Relaxed surfaces of GeSi3C4 (I-42m)

Miller indices refer to the conventional cell with roughly a = 4.4 Å, c = 8.8 Å. A slab's termination, or an adsorbate's site, needn't be the most stable one. Unless it was free, the lattice is the bulk crystal's, which may come from another functional.

A (001) slab (12 C, 3 Ge and 9 Si atoms), relaxed in r2SCAN+rVV10 with the first 8 atoms held:
24
Lattice="4.4044 0 0 0 4.4044 0 0 0 25.9722" pbc="T T F"
Si 0 0 11.351
Ge 2.202 2.202 11.351
C 1.063 1.063 12.481
C 3.342 3.342 12.481
Si 2.202 0 13.551
Si 0 2.202 13.551
C 3.265 1.14 14.621
C 1.14 3.265 14.621
Ge 0 0 6.813
Si 2.202 2.202 7.032
C 1.123 1.123 8.093
C 3.281 3.281 8.093
Si 2.202 0 9.151
Si 0 2.202 9.151
C 3.342 1.063 10.225
C 1.063 3.342 10.225
Si 2.202 2.202 15.718
Ge 0 0 15.796
C 1.21 1.21 16.904
C 3.194 3.194 16.904
Si 2.202 0 18.032
Si 0 2.202 18.032
C 3.916 0.488 18.813
C 0.488 3.916 18.813

A (110) slab (16 C, 4 Ge and 12 Si atoms), relaxed in r2SCAN+rVV10 with the first 16 atoms held:
32
Lattice="5.3914 0 0 -1.7933 5.0845 0 0 0 24.855" pbc="T T F"
Si 2.696 0 10.119
C 2.722 1.889 10.064
Si -0.897 2.542 10.119
C -0.87 4.431 10.173
Si 0 0 11.676
C -0.055 1.88 11.676
Ge 1.799 2.542 11.676
C 1.807 4.511 11.676
Si 2.696 0 13.233
Si -0.897 2.542 13.233
C -0.87 4.431 13.179
C 2.722 1.889 13.288
Ge 0 0 14.791
C 0.008 1.969 14.791
Si 1.799 2.542 14.791
C 1.744 4.422 14.791
C -0.831 4.403 6.942
C 2.751 1.868 7.047
Si 2.523 0.113 7.24
Si 4.331 2.667 7.24
C 0.036 1.948 8.544
Si 1.812 2.533 8.5
C 1.773 4.402 8.544
Ge -1.792 5.084 8.513
C 2.758 1.864 16.313
Si -0.884 2.535 16.4
C -0.84 4.41 16.436
Si 0.914 5.075 16.4
Si 5.223 0.119 17.663
Ge 1.656 2.643 17.705
C -0.021 1.869 17.892
C 1.829 4.483 17.892

A (102) slab (28 C, 7 Ge and 21 Si atoms), relaxed in r2SCAN+rVV10:
56
Lattice="4.4044 0 0 0 12.4527 0 0 0 23.3368" pbc="T T F"
C 1.094 3.159 6.991
C 1.233 6.232 6.951
C 1.161 9.328 7.048
C 1.128 12.396 7.008
Ge 2.033 1.558 7.191
Si 2.01 4.666 7.233
Si 2.019 7.791 7.242
Si 2.011 10.873 7.253
Si 0.028 -0.001 8.493
Si 0.028 3.1 8.504
C 3.32 4.612 8.543
Ge 0.022 6.223 8.498
C 3.317 7.829 8.544
Si 0.022 9.336 8.5
C 3.391 10.896 8.484
C 3.389 1.546 8.584
C 1.072 0.044 10.1
Si 2.216 1.55 10.118
C 1.155 3.113 10.059
Si 2.22 4.663 10.122
Si 2.216 7.775 10.127
C 1.077 9.285 10.111
Ge 2.216 10.893 10.123
C 1.155 6.213 10.154
C 3.371 7.781 11.622
C 3.294 1.502 11.672
Ge 0.033 3.106 11.668
C 3.294 4.709 11.665
Si 0.03 6.217 11.668
Si 0.03 9.332 11.668
C 3.371 10.883 11.715
Si 0.03 12.447 11.669
Si 2.22 1.549 13.215
Si 2.216 4.662 13.218
C 1.072 6.168 13.237
Ge 2.216 7.771 13.214
C 1.077 9.379 13.226
Si 2.216 10.889 13.21
C 1.155 12.451 13.183
C 1.155 3.099 13.278
C 3.32 1.599 14.794
Si 0.028 3.111 14.833
C 3.389 4.665 14.753
Si 0.028 6.213 14.844
Si 0.022 9.328 14.837
C 3.317 10.835 14.793
Ge 0.022 12.441 14.839
C 3.391 7.768 14.853
Si 2.01 1.545 16.103
Ge 2.033 4.653 16.146
Si 2.011 7.791 16.084
Si 2.019 10.873 16.095
C 1.094 3.053 16.346
C 1.128 6.268 16.329
C 1.161 9.336 16.289
C 1.233 12.432 16.385

A (112) slab (20 C, 5 Ge and 15 Si atoms), relaxed in r2SCAN+rVV10 with the first 8 atoms held:
40
Lattice="5.3914 0 0 0 6.2288 0 0 0 24.7315" pbc="T T F"
C 3.647 0 12.034
C 0.87 1.612 12.044
C 0.87 4.617 12.044
C 3.584 3.114 12.123
Ge 1.793 0 12.697
Si 4.489 1.557 12.697
Si 1.793 3.114 12.697
Si 4.489 4.672 12.697
C 3.553 1.603 6.816
C 3.553 4.626 6.816
Ge 4.487 0 6.953
Si 4.478 3.114 7.003
Si 1.97 1.561 7.779
C 0.788 3.114 7.844
Si 1.97 4.668 7.779
C 0.821 0 7.874
C 0.167 3.114 9.425
C 0.098 0 9.456
C 2.614 1.51 9.558
C 2.614 4.719 9.558
Si 3.587 0 10.072
Ge 3.596 3.114 10.078
Si 0.893 1.554 10.212
Si 0.893 4.675 10.212
C 4.462 1.493 14.59
C 1.853 3.114 14.584
C 4.462 4.736 14.59
C 1.785 0 14.671
Ge 5.378 3.114 15.194
Si 5.385 0 15.268
Si 2.695 1.543 15.253
Si 2.695 4.686 15.253
C 0.027 0 17.164
C 2.683 1.578 17.163
C 2.683 4.651 17.163
C 5.363 3.114 17.251
Si 3.563 3.114 17.462
Si 0.901 1.544 17.595
Si 0.901 4.685 17.595
Ge 3.605 0 18.24

A (116) slab (32 C, 8 Ge and 24 Si atoms), relaxed in r2SCAN+rVV10 with the first 24 atoms held:
64
Lattice="6.2288 0 0 0 10.3278 0 0 0 24.4853" pbc="T T F"
Si 0 1.875 10.595
Ge 3.114 1.875 10.595
Si 1.557 7.039 10.595
Si 4.672 7.039 10.595
C 3.114 3.815 10.931
C 1.612 8.904 10.9
C 4.617 8.904 10.9
C 0 3.717 10.978
Si 1.557 4.222 11.923
Si 4.672 4.222 11.923
Ge 0 9.386 11.923
Si 3.114 9.386 11.923
C 1.503 6.086 12.227
C 4.726 6.086 12.227
C 3.114 0.899 12.305
C 0 0.998 12.258
Si 1.557 1.404 13.25
Si 4.672 1.404 13.25
Si 0 6.568 13.25
Ge 3.114 6.568 13.25
C 1.612 3.269 13.554
C 4.617 3.269 13.554
C 0 8.409 13.632
C 3.114 8.508 13.586
C 0 0.877 7.596
C 3.114 0.947 7.623
Ge 3.114 7.51 7.803
Si 1.55 1.988 7.943
Si 4.679 1.988 7.943
Si 0 7.705 7.898
C 1.613 3.839 8.247
C 4.616 3.839 8.247
C 0 9.88 8.222
C 3.114 9.998 8.249
Si 3.114 4.521 9.122
Ge 0 4.565 9.077
Si 1.561 9.891 9.296
Si 4.668 9.891 9.296
C 0 6.679 9.538
C 3.114 6.516 9.569
C 1.505 1.358 9.724
C 4.724 1.358 9.724
Ge 0 3.764 14.586
Si 3.114 3.762 14.607
Si 1.551 8.921 14.557
Si 4.678 8.921 14.557
C 1.52 0.443 14.848
C 4.709 0.443 14.848
C 0 5.736 14.862
C 3.114 5.598 15.105
Si 0 0.666 15.917
Ge 3.114 0.822 15.94
Si 1.482 6.151 15.978
Si 4.747 6.151 15.978
C 1.565 8.033 16.26
C 4.664 8.033 16.26
C 0 2.447 16.439
C 3.114 2.827 16.381
Si 3.114 8.797 16.779
Si 1.445 3.389 17.034
Si 4.784 3.389 17.034
C 0.737 5.027 17.294
C 5.492 5.027 17.294
Ge 0 8.871 17.389
